Relaxed structures from a DFT study of the reaction O2* → 2 O* on Ru(0001) precovered with 1.3 chd per nm²

They can include metastable forms and reference structures, such as a clean host or a free molecule. Learned potentials proposed many of the starting structures, and made any amorphous part.

A slab (C12H16Ru100), relaxed in rev-vdW-DF2 with the first 50 atoms held:
128
Lattice="13.5531 0 0 -6.7765 11.7373 0 0 0 22.5" pbc="T T F"
Ru 0 1.565 6
Ru 2.711 1.565 6
Ru 5.421 1.565 6
Ru 8.132 1.565 6
Ru 10.842 1.565 6
Ru -1.355 3.912 6
Ru 1.355 3.912 6
Ru 4.066 3.912 6
Ru 6.777 3.912 6
Ru 9.487 3.912 6
Ru -2.711 6.26 6
Ru 0 6.26 6
Ru 2.711 6.26 6
Ru 5.421 6.26 6
Ru 8.132 6.26 6
Ru -4.066 8.607 6
Ru -1.355 8.607 6
Ru 1.355 8.607 6
Ru 4.066 8.607 6
Ru 6.776 8.607 6
Ru -5.421 10.955 6
Ru -2.711 10.955 6
Ru 0 10.955 6
Ru 2.711 10.955 6
Ru 5.421 10.955 6
Ru 1.355 0.782 8.138
Ru 4.066 0.782 8.138
Ru 6.777 0.782 8.138
Ru 9.487 0.782 8.138
Ru 12.198 0.782 8.138
Ru 0 3.13 8.138
Ru 2.711 3.13 8.138
Ru 5.421 3.13 8.138
Ru 8.132 3.13 8.138
Ru 10.843 3.13 8.138
Ru -1.355 5.477 8.138
Ru 1.355 5.477 8.138
Ru 4.066 5.477 8.138
Ru 6.777 5.477 8.138
Ru 9.487 5.477 8.138
Ru -2.711 7.825 8.138
Ru 0 7.825 8.138
Ru 2.711 7.825 8.138
Ru 5.421 7.825 8.138
Ru 8.132 7.825 8.138
Ru -4.066 10.172 8.138
Ru -1.355 10.172 8.138
Ru 1.355 10.172 8.138
Ru 4.066 10.172 8.138
Ru 6.777 10.172 8.138
Ru 2.705 10.955 10.248
Ru -0.005 1.562 10.274
Ru 2.713 1.569 10.272
Ru 5.424 1.57 10.28
Ru 8.122 1.568 10.279
Ru 10.86 1.561 10.278
Ru -1.358 3.916 10.259
Ru 1.357 3.915 10.276
Ru 4.071 3.919 10.26
Ru 6.785 3.92 10.263
Ru 9.487 3.909 10.26
Ru -2.718 6.261 10.282
Ru -0.001 6.259 10.278
Ru 2.704 6.261 10.276
Ru 5.423 6.263 10.281
Ru 8.134 6.253 10.283
Ru -4.059 8.609 10.278
Ru -1.362 8.605 10.28
Ru 1.355 8.613 10.266
Ru 4.062 8.618 10.287
Ru 6.77 8.617 10.274
Ru 5.424 10.947 10.262
Ru -5.42 10.959 10.27
Ru -2.709 10.957 10.274
Ru 0 10.957 10.278
Ru 1.411 0.815 12.322
Ru 4.075 0.783 12.34
Ru 6.752 0.792 12.334
Ru 9.461 0.79 12.325
Ru 2.72 3.135 12.336
Ru 5.403 3.119 12.326
Ru 8.139 3.12 12.345
Ru 10.89 3.133 12.313
Ru 0.017 3.155 12.331
Ru -1.332 5.475 12.335
Ru 1.353 5.477 12.344
Ru 4.026 5.474 12.329
Ru -2.681 7.846 12.34
Ru 0 7.823 12.337
Ru 2.694 7.797 12.33
Ru 5.378 7.804 12.318
Ru 8.149 7.864 12.336
Ru -4.046 10.2 12.331
Ru -1.354 10.176 12.342
Ru 1.329 10.158 12.325
Ru 12.246 0.799 12.436
Ru 9.519 5.464 12.424
Ru 6.824 10.193 12.35
Ru 6.748 5.537 12.463
Ru 4.028 10.149 12.458
H 9.215 0.936 14.207
H 8.153 8.173 14.209
C 5.798 11.19 14.341
C 8.383 4.504 14.367
H 8.547 3.41 14.501
C 7.021 4.976 14.539
C 4.736 10.198 14.509
H 6.844 10.834 14.491
C 12.305 0.846 14.609
C 9.5 5.391 14.597
C 6.771 6.385 14.559
C 3.373 10.626 14.565
H -0.384 1.451 14.906
H 6.258 4.264 14.864
H 10.436 4.903 14.892
H 5.771 6.683 14.893
H 5.013 9.202 14.867
H 2.649 9.882 14.911
C 9.832 0.319 14.957
C 7.89 7.332 14.953
H 10.812 2.219 15.345
H -3.527 7.356 15.331
C 11.045 1.141 15.395
C 9.185 6.644 15.387
H 9.079 0.292 15.766
H 7.52 7.983 15.767
H 11.25 0.913 16.461
H 9.081 6.356 16.454
